Relaxed surfaces of SiO2 (Cm)

Miller indices refer to the conventional cell with roughly a = 10.3 Å, b = 15.0 Å, c = 8.9 Å, beta = 105.4°. A slab's termination, or an adsorbate's site, needn't be the most stable one. Unless it was free, the lattice is the bulk crystal's, which may come from another functional.

A (20-1) slab (72 O and 36 Si atoms), relaxed in r2SCAN with the first 42 atoms held:
108
Lattice="11.778 0 0 2.1212 11.5854 0 0 0 28.5958" pbc="T T F"
O 4.461 1.473 11.363
O 2.252 4.123 11.363
O 10.74 4.075 11.819
O 5.943 9.83 11.819
O 7.381 3.872 12.387
O 5.138 6.563 12.387
Si 4.332 1.609 12.97
Si 2.363 3.971 12.97
O 3.097 2.582 13.338
Si 11.098 4.24 13.37
Si 6.169 10.153 13.37
O 4.07 0.162 13.606
O 5.7 2.216 13.576
O 0.893 3.974 13.606
O 3.206 5.208 13.576
Si 6.63 3.52 13.777
O 10.728 5.748 13.804
Si 4.657 5.887 13.777
O 7.586 9.517 13.804
O 5.725 4.772 14.242
O 10.284 3.18 14.259
O 4.98 9.543 14.259
O 9.612 8.012 14.454
O 7.724 3.234 14.912
Si 10.66 6.882 14.931
O 4.572 7.015 14.912
Si 8.69 9.246 14.931
O 9.135 1.009 15.089
O 12.12 7.542 15.134
O 2.638 8.804 15.089
O 9.601 10.563 15.134
Si 9.17 2.611 15.264
Si 4.22 8.55 15.264
O 12.198 10.167 15.389
Si 12.954 8.785 15.74
Si 10.975 11.16 15.74
O 10.162 6.225 16.322
O 7.953 8.875 16.322
O 9.523 2.997 16.777
O 4.663 8.827 16.777
O 13.082 8.624 17.346
O 10.839 11.315 17.346
O 11.071 2.061 7.56
O 9.078 10.688 7.844
O 1.978 9.26 8.177
O 9.359 0.249 8.75
Si 10.757 1.177 8.769
O 5.201 0.881 8.925
O 1.935 4.784 8.885
Si 10.36 10.732 8.915
O 11.077 9.258 8.98
Si 12.348 5.513 9.106
O 12.382 7.068 9.129
Si 8.021 11.008 9.068
Si 12.572 8.714 9.176
O 0.148 0.11 9.312
O 6.827 9.96 9.346
O 3.877 3.133 9.44
O 11.055 4.721 9.372
Si 2.622 10.162 9.452
O 4.183 9.997 9.805
Si 4.995 2.077 9.967
Si 3.086 4.4 9.996
O 8.718 4.033 10.122
O 5.555 7.832 10.128
O 10.558 2.094 10.166
O 6.377 2.862 10.179
O 4 5.703 10.178
O 9.271 10.977 10.165
Si 5.622 9.435 10.286
Si 10.249 3.626 10.357
O 6.595 5.475 10.456
O 13.364 9.308 10.491
Si 7.269 4.051 10.786
Si 5.332 6.404 10.793
Si 10.004 6.418 17.912
Si 8.055 8.799 17.943
O 3.722 0.904 18.164
Si 9.9 3.467 18.229
O 8.837 7.434 18.31
Si 4.974 8.811 18.361
O 11.418 2.982 18.483
O 2.606 5.311 18.546
O 11.423 6.869 18.503
O 9.633 4.994 18.555
O 6.582 8.727 18.569
O 8.941 10.009 18.599
Si 12.383 8.139 18.714
Si 10.442 10.569 18.738
O 4.472 10.204 19.017
O 4.259 7.519 19.061
Si 2.683 0.199 19.206
O 1.202 0.929 19.173
O 11.45 9.378 19.175
O 8.935 2.642 19.282
Si 4.587 1.593 19.494
Si 2.994 6.606 19.523
O 6.114 1.435 19.586
O 4.001 3.17 19.604
Si 0.488 2.266 19.663
O 1.762 7.665 19.732
Si 2.841 4.23 19.816
O 8.724 0.051 19.965
Si 9.506 1.396 20.03
O 1.463 3.402 20.268
O 3.525 0.689 20.512
O 10.968 1.621 20.614
O 3.2 5.551 20.789

A (010) slab (48 O and 24 Si atoms), relaxed in r2SCAN:
72
Lattice="8.9256 0 0 2.8059 10.0523 0 0 0 28.7531" pbc="T T F"
O 4.727 9.297 6.28
Si 4.298 9.634 7.689
O 5.349 3.318 8.154
O 1.235 0.966 8.409
O 2.967 5.909 8.514
O 5.893 6.399 8.533
Si 4.336 6.732 8.529
O 7.866 2.17 8.605
O 1.233 3.716 8.648
O 9.006 6.166 8.603
O 4.061 8.311 8.675
Si 9.399 2.293 9.057
Si 6.527 3.063 9.099
Si 10.349 5.277 9.063
Si 7.454 5.977 9.235
O 7.405 4.436 9.514
O 0.628 2.091 10.646
O 6.171 2.575 10.648
O 1.637 5.455 10.647
O 7.379 6.811 10.613
Si 6.443 3.197 12.097
Si 7.352 6.192 12.132
Si 9.394 2.363 12.223
O 6.464 4.838 12.167
Si 10.294 5.231 12.234
O 7.872 2.66 12.649
O 1.373 3.659 12.589
O 8.87 5.892 12.602
O 1.002 1.089 13.041
O 5.281 2.702 13.091
O 2.56 5.909 13.075
O 6.724 7.337 13.057
O 5.161 9.18 14.064
Si 1.952 0.667 14.275
O 3.253 1.593 14.294
Si 5.804 7.729 14.325
Si 4.401 2.703 14.428
Si 3.355 5.693 14.478
O 4.656 6.619 14.459
O 3.758 4.153 14.689
O 1.157 0.883 15.678
O 5.321 2.31 15.697
O 2.405 6.115 15.712
O 6.684 7.728 15.662
O 9.275 7.686 16.105
O 7.467 0.866 16.151
O 2.776 8.685 16.164
Si 8.891 0.205 16.519
Si 10.797 7.39 16.53
Si 5.949 1.166 16.621
O 7.867 9.864 16.586
Si 7.846 8.223 16.656
O 0.234 0.428 18.106
O 5.976 1.784 18.14
O 2.031 7.117 18.107
O 7.574 7.601 18.105
O 8.808 9.462 19.239
Si 6.051 0.951 19.518
Si 8.946 0.251 19.69
Si 10.802 7.319 19.696
Si 7.93 8.089 19.654
O 2.658 3.285 20.078
O 9.269 7.196 20.148
O 2.636 8.742 20.105
O 1.564 0.882 20.239
O 7.603 1.14 20.151
O 4.49 1.373 20.22
Si 2.934 1.706 20.224
O 2.638 5.992 20.344
O 6.752 8.344 20.6
Si 2.895 4.608 21.064
O 3.324 4.271 22.473

A (20-1) slab (72 O and 36 Si atoms), relaxed in r2SCAN with the first 62 atoms held:
108
Lattice="11.778 0 0 2.1212 11.5854 0 0 0 29.704" pbc="T T F"
O 3.097 2.582 11.353
Si 11.098 4.24 11.385
Si 6.169 10.153 11.385
O 4.07 0.162 11.621
O 5.7 2.216 11.591
O 0.893 3.974 11.621
O 3.206 5.208 11.591
Si 6.63 3.52 11.792
O 10.728 5.748 11.819
Si 4.657 5.887 11.792
O 7.586 9.517 11.819
O 10.284 3.18 12.274
O 5.725 4.772 12.257
O 4.98 9.543 12.274
O 9.612 8.012 12.469
O 7.724 3.234 12.927
Si 10.66 6.882 12.946
O 4.572 7.015 12.927
Si 8.69 9.246 12.946
O 9.135 1.009 13.104
O 12.12 7.542 13.149
O 2.638 8.804 13.104
O 9.601 10.563 13.149
Si 9.17 2.611 13.279
Si 4.22 8.55 13.279
O 12.198 10.167 13.404
Si 12.954 8.785 13.755
Si 10.975 11.16 13.755
O 10.162 6.225 14.337
O 7.953 8.875 14.337
O 9.523 2.997 14.792
O 4.663 8.827 14.792
O 13.082 8.624 15.361
O 10.839 11.315 15.361
Si 10.032 6.361 15.944
Si 8.063 8.723 15.944
Si 9.749 3.319 16.344
O 8.798 7.334 16.311
Si 5.02 8.992 16.344
O 11.401 6.968 16.549
O 8.907 9.96 16.549
O 9.77 4.914 16.58
O 6.593 8.726 16.58
O 11.166 2.684 16.777
Si 12.331 8.272 16.75
O 4.651 10.5 16.777
Si 10.358 10.639 16.75
O 8.56 2.709 17.232
O 4.207 7.932 17.232
O 11.425 9.523 17.216
O 1.413 1.178 17.428
Si 2.462 0.049 17.905
O 8.152 0.181 17.885
Si 0.491 2.412 17.905
O 1.647 7.986 17.885
O 3.921 0.708 18.108
O 6.218 1.971 18.063
O 1.403 3.73 18.108
O 3.058 5.761 18.063
Si 7.8 1.716 18.238
Si 3.093 7.363 18.238
O 3.999 3.334 18.363
O 4.853 0.984 6.796
O 1.842 4.596 6.796
O 11.134 5.158 7.333
O 7.079 10.023 7.333
O 4.053 3.379 7.626
Si 4.968 2.078 7.953
Si 2.939 4.513 7.953
O 6.478 2.69 8.201
O 8.706 4.125 8.154
O 3.813 5.888 8.201
O 5.626 7.82 8.154
Si 10.241 4.48 8.369
O 6.415 5.347 8.444
Si 6.251 9.266 8.369
Si 7.21 3.985 8.79
Si 5.219 6.374 8.79
O 4.473 1.462 9.38
O 2.244 4.137 9.38
O 10.699 4.046 9.83
O 5.907 9.795 9.83
O 7.385 3.875 10.401
O 5.142 6.567 10.401
Si 4.334 1.612 10.969
Si 2.367 3.973 10.969
Si 4.749 1.953 18.723
Si 2.776 4.32 18.723
O 11.541 2.051 19.309
O 4.096 10.983 19.309
O 8.27 1.981 19.772
O 3.438 7.778 19.772
O 4.88 1.802 20.308
O 2.652 4.476 20.308
Si 11.692 1.93 20.921
Si 4.004 11.153 20.921
O 0.621 0.518 21.279
Si 8.566 1.85 21.356
Si 3.363 8.093 21.356
O 3.247 0.139 21.531
O 10.173 1.892 21.543
O 0.721 3.169 21.531
O 3.693 9.666 21.543
Si 4.216 1.458 21.761
Si 2.194 3.884 21.761
O 3.212 2.677 22.148
O 5.411 1.2 22.783
O 2.155 5.106 22.783

A (100) slab (72 O and 36 Si atoms), relaxed in r2SCAN with the first 48 atoms held:
108
Lattice="8.9256 0 0 0 15.0823 0 0 0 30.0465" pbc="T T F"
O 0.254 0 11.205
Si 8.833 1.541 11.533
Si 8.833 13.542 11.533
O 5.017 1.725 11.886
O 5.017 13.358 11.886
O 2.328 4.141 12.571
O 2.328 10.941 12.571
O 8.728 1.751 13.134
O 8.728 13.331 13.134
Si 4.913 1.539 13.489
Si 4.913 13.544 13.489
O 4.58 0 13.84
Si 2.918 3.849 14.034
Si 2.918 11.234 14.034
O 3.726 2.453 14.052
O 3.726 12.629 14.052
O 6.309 1.967 14.177
O 6.309 13.115 14.177
O 3.912 5.06 14.414
O 3.912 10.022 14.414
Si 7.84 1.545 14.472
Si 7.84 13.537 14.472
O 7.898 0 14.933
O 1.74 3.746 15.113
O 4.431 7.541 15.083
O 1.74 11.336 15.113
O 8.423 2.467 15.644
Si 4.497 6.003 15.569
Si 4.497 9.079 15.569
O 8.423 12.615 15.644
O 6.03 5.594 15.866
O 6.03 9.489 15.866
O 8.607 5.08 15.98
O 8.607 10.002 15.98
Si 0.47 3.675 16.083
Si 0.47 11.407 16.083
O 7.777 7.541 16.231
Si 7.43 6 16.559
Si 7.43 9.082 16.559
O 3.614 5.816 16.912
O 3.614 9.266 16.912
O 0.925 3.4 17.597
O 0.925 11.683 17.597
O 7.325 5.79 18.16
O 7.325 9.292 18.16
Si 3.51 6.002 18.515
Si 3.51 9.08 18.515
O 3.177 7.541 18.866
O 7.925 5.917 8.715
O 7.925 9.165 8.715
Si 4.373 3.716 9.106
O 5.301 5.026 9.074
O 5.301 10.056 9.074
Si 4.373 11.367 9.106
O 5.794 7.541 9.192
O 5.282 2.424 9.382
Si 6.446 6.081 9.446
Si 6.446 9.001 9.446
O 5.282 12.658 9.382
O 5.885 0 10.068
O 3.134 3.881 10.096
O 3.134 11.201 10.096
Si 8.65 6.068 10.212
Si 8.65 9.014 10.212
O 0.372 7.541 10.412
Si 5.918 1.527 10.571
O 0.821 4.989 10.583
O 0.821 10.093 10.583
Si 5.918 13.556 10.571
O 7.446 1.982 10.817
O 7.446 13.1 10.817
O 1.116 2.424 10.939
O 7.156 5.939 10.937
O 7.156 9.143 10.937
O 1.116 12.658 10.939
Si 1.843 3.85 11.084
Si 1.843 11.232 11.084
O 4.864 1.599 18.423
O 4.864 13.483 18.423
O 2.289 5.129 19.043
O 2.289 9.953 19.043
Si 1.497 3.734 19.076
Si 1.497 11.349 19.076
O 4.904 5.55 19.178
O 4.904 9.533 19.178
O 2.903 0 19.428
Si 3.628 1.447 19.531
O 2.505 2.561 19.484
Si 6.427 5.991 19.506
Si 6.427 9.091 19.506
O 2.505 12.522 19.484
Si 3.628 13.636 19.531
O 6.678 0 19.667
Si 5.954 1.454 19.682
O 7.044 2.611 19.738
O 7.044 12.471 19.738
Si 5.954 13.628 19.682
O 6.456 7.541 19.937
O 0.341 3.859 20.157
O 0.341 11.223 20.157
O 7.018 5.073 20.669
O 7.018 10.009 20.669
O 4.71 1.536 20.775
Si 7.788 3.644 20.772
Si 7.788 11.439 20.772
O 4.71 13.547 20.775
O 7.811 3.063 22.258
O 7.811 12.02 22.258

A (110) slab (48 O and 24 Si atoms), relaxed in r2SCAN with the first 32 atoms held:
72
Lattice="8.9256 0 0 1.403 9.0627 0 0 0 30.1825" pbc="T T F"
O 1.084 2.367 11.052
O 7.712 5.957 11.278
O 5.017 1.237 11.419
Si 9.243 6.145 11.757
Si 1.873 3.479 11.916
O 5.983 7.781 12.088
O 0.9 4.728 12.221
O 8.728 0.567 12.472
Si 4.913 0.194 12.649
O 9.301 7.175 12.997
O 2.328 2.869 13.329
O 6.309 0.168 13.46
Si 9.243 8.717 13.471
O 3.726 0.643 13.625
Si 2.918 1.814 14.384
O 9.826 8.834 14.958
O 1.74 1.13 15.225
O 3.912 2.611 15.372
Si 0.47 0.533 15.993
O 8.607 1.759 16.687
O 6.03 2.25 16.876
Si 4.497 2.755 16.857
O 2.328 8.527 17.1
O 4.431 4.304 17.305
Si 7.43 2.203 17.679
O 3.614 1.855 17.87
O 3.912 6.74 18.124
O 7.777 3.668 18.26
Si 2.918 7.959 18.479
Si 4.497 5.314 18.562
O 7.325 1.14 18.894
O 6.03 5.491 19.036
O 4.617 6.735 6.688
O 6.612 8.158 6.962
Si 3.709 6.473 7.884
O 2.457 7.361 8.314
Si 7.211 8.262 8.423
O 8.763 7.734 8.57
O 3.787 5.189 8.832
O 5.854 0.739 8.985
Si 1.248 7.771 9.316
O 6.312 7.379 9.496
O 5.29 3.223 9.734
O 0.203 0.178 9.891
Si 5.898 1.797 10.175
Si 4.356 4.458 10.161
O 1.234 6.717 10.552
O 7.419 2.031 10.694
Si 6.308 6.682 10.945
Si 8.815 1.29 11.013
O 5.163 5.557 11.019
O 3.144 3.945 11.072
O 8.585 6.061 19.102
Si 7.479 4.904 19.195
O 2.388 0.041 19.261
Si 3.588 1.118 19.324
O 1.818 7.429 19.548
O 4.994 0.409 19.746
O 3.73 4.727 19.896
Si 6.54 0.604 20.194
Si 9.374 6.924 20.224
O 3.367 2.207 20.508
O 7.42 4.259 20.641
O 8.53 8.235 20.681
Si 3.686 3.665 21.134
O 6.783 1.707 21.384
O 9.543 5.9 21.503
Si 6.84 3.292 21.755
O 5.186 3.671 21.925
O 2.295 3.959 22.038
Si 0.76 4.53 22.397
O 8.268 3.612 22.715

A (110) slab (48 O and 24 Si atoms), relaxed in r2SCAN with the first 32 atoms held:
72
Lattice="8.9256 0 0 1.403 9.0627 0 0 0 30.1825" pbc="T T F"
O 1.084 2.367 11.052
O 7.712 5.957 11.278
O 5.017 1.237 11.419
Si 9.243 6.145 11.757
Si 1.873 3.479 11.916
O 5.983 7.781 12.088
O 0.9 4.728 12.221
O 8.728 0.567 12.472
Si 4.913 0.194 12.649
O 9.301 7.175 12.997
O 2.328 2.869 13.329
O 6.309 0.168 13.46
Si 9.243 8.717 13.471
O 3.726 0.643 13.625
Si 2.918 1.814 14.384
O 9.826 8.834 14.958
O 1.74 1.13 15.225
O 3.912 2.611 15.372
Si 0.47 0.533 15.993
O 8.607 1.759 16.687
O 6.03 2.25 16.876
Si 4.497 2.755 16.857
O 2.328 8.527 17.1
O 4.431 4.304 17.305
Si 7.43 2.203 17.679
O 3.614 1.855 17.87
O 3.912 6.74 18.124
O 7.777 3.668 18.26
Si 2.918 7.959 18.479
Si 4.497 5.314 18.562
O 7.325 1.14 18.894
O 6.03 5.491 19.036
O 4.564 6.683 6.638
O 6.625 8.159 6.959
Si 3.683 6.443 7.856
O 2.458 7.356 8.312
Si 7.221 8.269 8.422
O 8.77 7.74 8.568
O 3.774 5.175 8.825
O 5.853 0.747 8.98
Si 1.254 7.771 9.315
O 6.324 7.387 9.496
O 5.293 3.227 9.738
O 0.21 0.177 9.892
Si 5.898 1.8 10.175
Si 4.352 4.459 10.157
O 1.234 6.717 10.552
O 7.42 2.027 10.693
Si 6.31 6.685 10.942
Si 8.817 1.289 11.013
O 5.159 5.566 11.006
O 3.146 3.945 11.076
O 8.586 6.062 19.1
Si 7.479 4.905 19.194
O 2.388 0.041 19.261
Si 3.589 1.116 19.323
O 1.819 7.429 19.548
O 4.995 0.405 19.744
O 3.73 4.726 19.897
Si 6.541 0.603 20.194
Si 9.375 6.923 20.224
O 3.373 2.205 20.509
O 7.42 4.263 20.641
O 8.531 8.235 20.682
Si 3.687 3.664 21.134
O 6.783 1.707 21.383
O 9.545 5.898 21.502
Si 6.843 3.292 21.752
O 5.189 3.67 21.922
O 2.293 3.953 22.031
Si 0.763 4.531 22.4
O 8.273 3.605 22.708

A (110) slab (96 O and 48 Si atoms), relaxed in r2SCAN with the first 68 atoms held:
144
Lattice="9.1706 0 0 -2.731 17.6411 0 0 0 30.4494" pbc="T T F"
O 1.14 8.111 11.052
O -0.226 16.931 11.052
O 5.702 2.111 11.278
O 4.336 10.931 11.278
O 0.625 4.051 11.419
O -0.74 12.872 11.419
Si 6.121 0.626 11.757
Si 4.756 9.447 11.757
Si 2.359 7.502 11.916
Si 0.993 16.323 11.916
O 7.24 4.099 12.088
O 5.874 12.919 12.088
O 3.444 8.654 12.221
O 2.079 17.475 12.221
O 0.53 0.282 12.472
O -0.835 9.102 12.472
Si -0.423 3.995 12.649
Si -1.788 12.816 12.649
O 7.148 0.726 12.997
O 5.783 9.547 12.997
O 1.826 6.959 13.329
O 0.46 15.779 13.329
Si 8.663 1.02 13.471
O -0.234 2.611 13.46
Si 7.297 9.84 13.471
O -1.6 11.432 13.46
O -0.16 5.237 13.625
O -1.526 14.058 13.625
Si 0.874 6.214 14.384
Si -0.492 15.034 14.384
O 8.867 0.462 14.958
O 7.502 9.282 14.958
O 0.017 7.273 15.225
O -1.348 16.094 15.225
O 1.813 5.354 15.372
O 0.448 14.174 15.372
Si -0.767 8.438 15.993
Si -2.132 17.259 15.993
O 1.689 0.584 16.687
O 0.324 9.404 16.687
O 1.78 3.206 16.876
Si 2.045 4.798 16.857
O 0.415 12.026 16.876
Si 0.68 13.619 16.857
O 7.417 7.824 17.1
O 6.051 16.645 17.1
O 3.566 5.101 17.305
O 2.201 13.921 17.305
Si 1.949 1.815 17.679
Si 0.583 10.636 17.679
O 1.02 5.532 17.87
O -0.345 14.353 17.87
O 5.894 5.985 18.124
O 4.528 14.806 18.124
O 3.449 1.696 18.26
O 2.083 10.517 18.26
Si 6.946 7.154 18.479
Si 5.581 15.975 18.479
Si 4.574 5.19 18.562
Si 3.209 14.01 18.562
O 0.882 1.756 18.894
O -0.483 10.576 18.894
O 4.983 3.701 19.036
O 3.618 12.522 19.036
Si 0.279 5.524 19.307
O -0.964 6.532 19.269
Si -1.087 14.344 19.307
O -2.329 15.353 19.269
O 7.814 3.203 6.877
O 5.74 13.299 7.562
O 3.263 8.534 8.024
O 5.941 7.957 8.144
Si 4.362 7.517 8.25
Si 8.003 2.669 8.287
O 7.687 0.978 8.446
Si 6.394 12.171 8.603
Si 4.845 14.272 8.595
O 6.158 10.581 8.672
O 5.262 15.793 8.736
O 4.22 6.019 8.759
O -1.224 12.367 8.948
O 3.255 14.192 8.854
O 0.342 2.849 9.01
Si 6.447 9.03 9.234
Si 5.228 17.385 9.393
O 7.077 3.385 9.496
O 2.606 4.122 9.728
O 1.226 12.902 9.69
O 5.337 12.944 9.741
O -1.231 8.761 9.795
O -2.438 17.448 9.945
Si 3.719 5.213 10.101
Si -0.107 12.141 10.136
Si 1.325 3.229 10.189
Si 2.317 13.97 10.186
O 5.456 8.761 10.491
O 0.268 10.632 10.553
O 4.121 17.351 10.597
O 1.893 1.827 10.812
O 5.031 4.579 10.774
Si 6.297 3.561 10.858
O 1.646 15.204 10.924
Si -0.142 9.106 10.977
Si 1.306 0.355 11.057
O 3.088 6.337 11.093
Si 4.649 12.479 11.21
O 3.321 13.336 11.316
O 4.638 10.106 19.051
Si 3.311 10.973 19.13
O 4.846 17.066 19.388
Si 4.403 2.251 19.475
O 6.279 8.206 19.536
O 5.674 1.24 19.554
O -0.282 4.039 19.575
O 3.848 6.106 19.727
O -1.518 12.818 19.715
O 2.485 14.689 19.817
Si 0.224 2.595 20.146
Si 5.637 9.496 20.202
Si -1.11 11.329 20.169
Si 6.964 0.631 20.291
O 1.26 6.126 20.406
O -0.004 14.662 20.514
O 8.088 1.73 20.6
O 2.626 10.536 20.609
O 6.744 10.564 20.65
O 3.654 2.435 20.851
Si 2.77 6.105 20.954
Si 1.493 14.441 21.076
O 1.217 2.912 21.337
O 0.015 11.136 21.353
O 4.711 9.343 21.55
O 2.764 7.688 21.633
Si 1.561 11.32 21.73
O 1.809 12.907 21.676
O 3.699 17.53 21.659
Si 3.121 9.224 21.776
O 3 4.845 21.875
Si 2.718 3.146 22.054
O 1.969 15.553 22.144
Si 3.544 16.012 22.114
O 4.64 14.994 22.352
O 2.195 10.19 22.784
O 2.927 2.643 23.472

A (010) slab (96 O and 48 Si atoms), relaxed in r2SCAN:
144
Lattice="10.4366 0 0 -4.7994 17.194 0 0 0 28.8023" pbc="T T F"
O 6.977 3.787 6.808
O 0.614 3.646 6.881
O 4.026 17.054 7.853
O -2.013 10.224 7.982
Si 7.377 3.275 8.241
Si 4.991 12.051 8.206
Si 0.126 3.139 8.288
O 4.611 10.417 8.512
O 6.595 12.217 8.456
O 0.43 1.542 8.583
O 6.931 1.717 8.562
O 8.973 3.392 8.577
O 6.445 8.403 8.617
Si 7.667 0.356 8.939
Si 5.004 8.963 8.915
Si 10.01 0.25 8.951
Si -2.525 11.447 8.993
Si 7.892 9.101 9.059
O 4.18 12.865 9.326
O -4.221 16.222 9.322
O 1.75 16.434 9.301
O 6.608 4.138 9.416
O -1.41 12.498 9.424
O 0.921 3.888 9.522
O -1.572 7.936 9.503
O 3.933 8.019 9.53
O 8.842 0.514 10.117
O 2.511 5.913 10.145
O 7.461 10.297 10.132
O 0.178 14.483 10.122
Si 1.176 5.061 10.545
Si -1.159 13.687 10.523
O -2.447 14.647 10.53
Si 1.451 15.412 10.506
O 5.148 5.975 10.614
O -0.056 6.103 10.604
Si 3.767 6.756 10.631
Si 6.467 5.022 10.714
Si -3.835 15.462 10.691
Si -1.406 6.922 10.79
Si 4.074 13.605 10.777
O 2.752 14.501 10.775
O 7.732 6.006 10.921
O 5.42 14.426 11.072
O 3.954 12.466 11.909
O 1.138 16.211 11.871
O -3.69 16.541 11.879
O 6.326 4.112 12.044
O 1.416 4.466 12.037
O 3.532 7.482 12.047
O -0.982 12.96 11.959
O -1.34 7.874 12.088
O 5.58 1.588 12.392
O 1.818 1.861 12.362
O 3.15 10.053 12.425
O -0.565 10.372 12.419
O 1.427 12.077 12.541
O 3.824 3.565 12.598
O -1.229 17.079 12.583
O 1.149 8.373 12.729
Si 5.16 0.077 12.781
Si 2.024 0.311 12.772
Si 2.238 3.348 12.843
Si 2.951 11.614 12.825
Si -0.155 11.886 12.83
Si 5.36 3.124 12.853
Si 2.736 8.572 12.932
Si -0.387 8.845 12.936
O 1.602 0.133 14.319
O 0.742 16.975 14.328
O 5.706 3.239 14.427
O 1.919 3.533 14.417
O 3.307 11.836 14.375
O -0.481 12.13 14.385
O 3.141 8.378 14.475
O -0.797 8.73 14.483
Si 2.013 0.248 15.867
Si 2.961 11.721 15.95
Si 0.336 17.169 15.871
Si 5.351 3.017 15.978
Si 2.245 3.289 15.972
Si 2.761 8.674 16.021
Si -0.376 8.908 16.03
Si -0.162 11.945 15.96
O -1.251 16.97 16.073
O 1.171 8.483 16.219
O 1.424 12.162 16.205
O 3.827 3.48 16.261
O 5.55 1.456 16.377
O 1.835 1.775 16.383
O 3.18 10.185 16.411
O -0.582 10.458 16.44
O -3.74 16.471 16.714
O 1.418 4.363 16.843
O 3.926 12.709 16.758
O -0.983 13.063 16.765
O 1.132 16.079 16.755
O 6.354 3.869 16.894
O 3.538 7.614 16.931
O -1.29 7.944 16.924
O 7.82 5.829 17.73
O 5.332 14.603 17.881
Si 6.473 5.008 18.026
O 5.152 5.904 18.028
Si -3.806 15.519 18.013
Si -1.436 6.865 18.112
Si 4.068 13.619 18.088
O 2.749 14.572 18.189
O -2.455 14.7 18.198
Si 1.367 15.353 18.171
Si 1.24 5.09 18.279
O -0.048 6.05 18.273
Si 3.851 6.815 18.297
Si -1.224 13.658 18.258
O 9.86 1.7 18.67
O 2.578 5.886 18.68
O 6.442 9.111 18.685
O 0.111 14.51 18.657
O -1.478 12.485 19.28
O -3.972 16.533 19.3
O 1.533 16.616 19.273
O 0.99 3.901 19.378
O 4.208 12.735 19.386
O 6.58 4.268 19.476
O -1.821 7.625 19.48
O 4.149 7.837 19.501
Si 10.292 0.504 19.743
Si -0.125 2.85 19.809
Si 7.404 0.366 19.887
Si 7.61 8.847 19.852
Si 5.268 8.952 19.864
O -1.97 10.139 20.22
O 4.531 10.314 20.24
O 6.573 11.989 20.225
O 4.045 17 20.186
O 7.011 1.82 20.29
O 8.995 3.62 20.346
Si -2.274 11.736 20.514
Si 7.39 3.454 20.596
Si 4.977 11.872 20.562
O 0.387 1.627 20.82
O 6.426 8.458 20.949
O -1.785 12.243 21.921
O 4.578 12.384 21.995
